Relaxed structures: P-3m1 HfS2(0001) on C2/m AlNbO4(20-1)

7 cells of HfS2(0001) on 3 of AlNbO4(20-1), with [11-20] along [010]; the film is strained by +3.4% and +0.7% in the plane and −1.2% along its normal. The learned potential PET-MAD placed the film on the substrate, for up to three pairs of terminations. DFT then relaxed up to 6 Å on each side of the interface, with the rest of the substrate held and the rest of the film rigid, and the same atoms of each slab alone.

The interface (24 Al, 28 Hf, 24 Nb, 96 O and 56 S atoms), relaxed in r2SCAN+rVV10:
228
Lattice="3.7549 0 0 -1.8774 22.1509 0 0 0 57.6" pbc="T T F"
O 0.001 5.112 6.812
O 1.878 12.496 6.812
O 0.001 19.879 6.812
Nb 1.879 5.038 7.532
Nb 0.001 12.422 7.532
Nb 1.879 19.805 7.532
O 1.877 3.496 8.428
O 0 10.88 8.428
O 1.877 18.263 8.428
O 1.874 6.371 8.694
O -0.003 13.755 8.694
O 1.874 21.138 8.694
O 0 1.669 9.361
O 1.877 9.052 9.361
O 0 16.436 9.361
Al 1.877 2.072 9.581
Al 0 9.456 9.581
Al 1.877 16.839 9.581
Al 0.001 0.053 10.261
Al 1.879 7.437 10.261
Al 0.001 14.821 10.261
O 1.878 0.377 10.46
O 0 7.761 10.46
O 1.878 15.144 10.46
O 1.877 2.94 11.169
O 1.877 5.833 11.214
O 0 10.323 11.169
O -0.001 13.217 11.214
O 1.877 17.707 11.169
O 1.877 20.6 11.214
O 0 0.974 12.052
O 1.877 8.357 12.052
O 0 15.741 12.052
Nb 1.878 4.42 12.31
Nb 0 11.804 12.31
Nb 1.878 19.187 12.31
Nb 1.877 1.071 12.601
Nb 0 8.455 12.601
Nb 1.877 15.838 12.601
O 0 4.503 12.871
O 1.877 11.887 12.871
O 0 19.27 12.871
O 1.877 2.557 13.727
O 0 7.04 13.698
O 0 9.941 13.727
O 1.877 14.423 13.698
O 1.877 17.324 13.727
O 0 21.807 13.698
O 1.877 5.062 14.4
O 0 12.446 14.4
O 1.877 19.829 14.4
Al 0 5.431 14.577
Al 1.877 12.815 14.577
Al 0 20.198 14.577
Al 1.877 3.363 15.384
Al 0 10.747 15.384
Al 1.877 18.131 15.384
O 0 3.732 15.561
O 1.877 11.116 15.561
O 0 18.499 15.561
O 0 6.237 16.234
O 1.877 13.621 16.234
O 0 21.004 16.234
O 1.877 1.754 16.263
O 0 9.138 16.263
O 1.877 16.522 16.263
O 1.877 4.29 17.091
O 0 11.674 17.091
O 1.877 19.058 17.091
Nb 1.877 0.342 17.367
Nb 0 7.725 17.367
Nb 1.877 15.109 17.367
Nb 0 4.408 17.644
Nb 1.877 11.792 17.644
Nb 0 19.175 17.644
O 0 0.459 17.919
O 1.877 7.843 17.919
O 0 15.226 17.919
O 0 2.995 18.748
O 1.877 10.379 18.748
O 0 17.762 18.748
O 0 5.896 18.777
O 1.877 13.28 18.777
O 0 20.663 18.777
O 1.877 1.018 19.45
O 0 8.401 19.45
O 1.877 15.785 19.45
Al 0 1.386 19.626
Al 1.877 8.77 19.626
Al 0 16.154 19.626
Al 0 6.702 20.434
Al 1.877 14.086 20.434
Al 0 21.47 20.434
O 1.877 7.071 20.61
O 0 14.455 20.61
O 1.877 21.839 20.61
O 0 2.193 21.283
O 0 5.094 21.313
O 1.877 9.576 21.283
O 1.877 12.477 21.313
O 0 16.96 21.283
O 0 19.861 21.313
O 1.877 0.247 22.135
O 0 7.629 22.137
O 1.876 15.013 22.136
Nb 0.009 3.683 22.415
Nb 1.858 11.066 22.417
Nb 0.007 18.448 22.413
Nb 0 0.346 22.686
Nb 1.878 7.73 22.689
Nb -0.002 15.109 22.689
O 1.888 3.789 22.958
O -0.021 11.168 22.96
O 1.884 18.549 22.955
O 0.013 1.824 23.837
O 1.891 6.311 23.777
O 1.859 9.206 23.842
O -0.01 13.687 23.771
O 0.002 16.584 23.844
O 1.871 21.07 23.763
O 0.017 4.388 24.529
O 1.847 11.766 24.533
O 0.008 19.145 24.523
Al 1.892 4.715 24.739
Al -0.032 12.094 24.743
Al 1.889 19.469 24.724
Al 0.029 2.695 25.423
Al 1.843 10.07 25.434
Al -0.001 17.452 25.431
O 1.909 3.102 25.646
O 1.874 17.863 25.646
O -0.033 10.482 25.653
O 1.815 5.773 26.299
O -0.087 13.171 26.29
O 2.013 20.538 26.269
O 0.111 1.268 26.562
O 1.81 8.649 26.587
O -0.054 16.046 26.603
Nb -1.706 21.865 27.434
Nb 1.79 7.097 27.472
Nb -0.098 14.486 27.475
O -0.105 7.037 28.135
O 1.762 14.377 28.136
O 0.2 21.786 28.093
S 3.079 2.716 30.621
S 1.264 5.91 30.57
S -0.642 9.078 30.569
S 1.233 12.243 30.568
S -0.611 15.438 30.588
S 1.208 18.621 30.644
S -0.731 21.716 30.751
Hf 3.12 4.867 31.976
Hf 1.247 8.047 31.987
Hf -0.644 11.199 31.962
Hf 1.244 14.363 31.982
Hf -0.656 17.543 32.018
Hf 1.188 1.716 32.07
Hf 1.17 20.693 32.142
S 1.234 3.871 33.411
S 3.124 6.996 33.379
S 1.233 10.162 33.382
S -0.631 13.323 33.377
S 1.233 16.469 33.404
S 3.055 0.699 33.493
S -0.699 19.608 33.508
S 3.094 2.8 36.443
S 1.216 5.965 36.443
S -0.661 9.129 36.443
S 1.216 12.293 36.443
S -0.661 15.458 36.443
S 1.216 18.622 36.443
S -0.661 21.787 36.443
Hf 1.218 1.761 37.845
Hf 3.096 4.925 37.845
Hf 1.218 8.09 37.845
Hf -0.659 11.254 37.845
Hf 1.218 14.418 37.845
Hf -0.659 17.583 37.845
Hf 1.218 20.747 37.845
S 3.095 0.719 39.247
S 1.217 3.883 39.247
S 3.095 7.048 39.247
S 1.217 10.212 39.247
S -0.66 13.376 39.247
S 1.217 16.541 39.247
S -0.66 19.705 39.247
S 3.094 2.8 42.255
S 1.216 5.965 42.255
S -0.661 9.129 42.255
S 1.216 12.293 42.255
S -0.661 15.458 42.255
S 1.216 18.622 42.255
S -0.661 21.787 42.255
Hf 1.218 1.761 43.657
Hf 3.096 4.925 43.657
Hf 1.218 8.09 43.657
Hf -0.659 11.254 43.657
Hf 1.218 14.418 43.657
Hf -0.659 17.583 43.657
Hf 1.218 20.747 43.657
S 3.095 0.719 45.059
S 1.217 3.883 45.059
S 3.095 7.048 45.059
S 1.217 10.212 45.059
S -0.66 13.376 45.059
S 1.217 16.541 45.059
S -0.66 19.705 45.059
S 3.09 2.845 48.07
S 1.213 6.009 48.07
S -0.664 9.173 48.07
S 1.213 12.338 48.07
S -0.664 15.502 48.07
S 1.213 18.667 48.07
S -0.664 21.831 48.07
Hf 1.213 1.8 49.47
Hf 3.091 4.964 49.47
Hf 1.213 8.128 49.47
Hf -0.664 11.293 49.47
Hf 1.213 14.457 49.47
Hf -0.664 17.622 49.47
Hf 1.213 20.786 49.47
S 3.094 0.763 50.869
S 1.216 3.927 50.869
S 3.094 7.092 50.869
S 1.216 10.256 50.869
S -0.661 13.421 50.869
S 1.216 16.585 50.869
S -0.661 19.749 50.869

The strained slab of P-3m1 HfS2(0001) alone (28 Hf and 56 S atoms), relaxed in r2SCAN+rVV10:
84
Lattice="3.7549 0 0 -1.8774 22.1509 0 0 0 33.6" pbc="T T F"
S 3.089 2.772 6.672
S 1.212 5.937 6.672
S -0.665 9.101 6.672
S 1.212 12.265 6.672
S -0.665 15.43 6.672
S 1.212 18.594 6.672
S -0.665 21.759 6.672
Hf 1.212 1.73 8.077
Hf 3.089 4.895 8.077
Hf 1.212 8.059 8.077
Hf -0.665 11.224 8.077
Hf 1.212 14.388 8.077
Hf -0.665 17.552 8.077
Hf 1.212 20.717 8.077
S 3.089 0.688 9.482
S 1.212 3.852 9.482
S 3.089 7.016 9.482
S 1.212 10.181 9.482
S -0.665 13.345 9.482
S 1.212 16.51 9.482
S -0.665 19.674 9.482
S 3.091 2.809 12.479
S 1.214 5.974 12.479
S -0.664 9.138 12.479
S 1.214 12.302 12.479
S -0.664 15.467 12.479
S 1.214 18.631 12.479
S -0.664 21.796 12.479
Hf 1.215 1.77 13.881
Hf 3.093 4.934 13.881
Hf 1.215 8.099 13.881
Hf -0.662 11.263 13.881
Hf 1.215 14.427 13.881
Hf -0.662 17.592 13.881
Hf 1.215 20.756 13.881
S 3.092 0.728 15.283
S 1.214 3.892 15.283
S 3.092 7.057 15.283
S 1.214 10.221 15.283
S -0.663 13.385 15.283
S 1.214 16.55 15.283
S -0.663 19.714 15.283
S 3.091 2.809 18.291
S 1.214 5.974 18.291
S -0.664 9.138 18.291
S 1.214 12.302 18.291
S -0.664 15.467 18.291
S 1.214 18.631 18.291
S -0.664 21.796 18.291
Hf 1.215 1.77 19.694
Hf 3.093 4.934 19.694
Hf 1.215 8.099 19.694
Hf -0.662 11.263 19.694
Hf 1.215 14.427 19.694
Hf -0.662 17.592 19.694
Hf 1.215 20.756 19.694
S 3.092 0.728 21.095
S 1.214 3.892 21.095
S 3.092 7.057 21.095
S 1.214 10.221 21.095
S -0.663 13.385 21.095
S 1.214 16.55 21.095
S -0.663 19.714 21.095
S 3.087 2.853 24.106
S 1.21 6.018 24.106
S -0.667 9.182 24.106
S 1.21 12.347 24.106
S -0.667 15.511 24.106
S 1.21 18.676 24.106
S -0.667 21.84 24.106
Hf 1.21 1.809 25.506
Hf 3.088 4.973 25.506
Hf 1.21 8.137 25.506
Hf -0.667 11.302 25.506
Hf 1.21 14.466 25.506
Hf -0.667 17.631 25.506
Hf 1.21 20.795 25.506
S 3.091 0.772 26.905
S 1.213 3.936 26.905
S 3.091 7.101 26.905
S 1.213 10.265 26.905
S -0.664 13.429 26.905
S 1.213 16.594 26.905
S -0.664 19.758 26.905
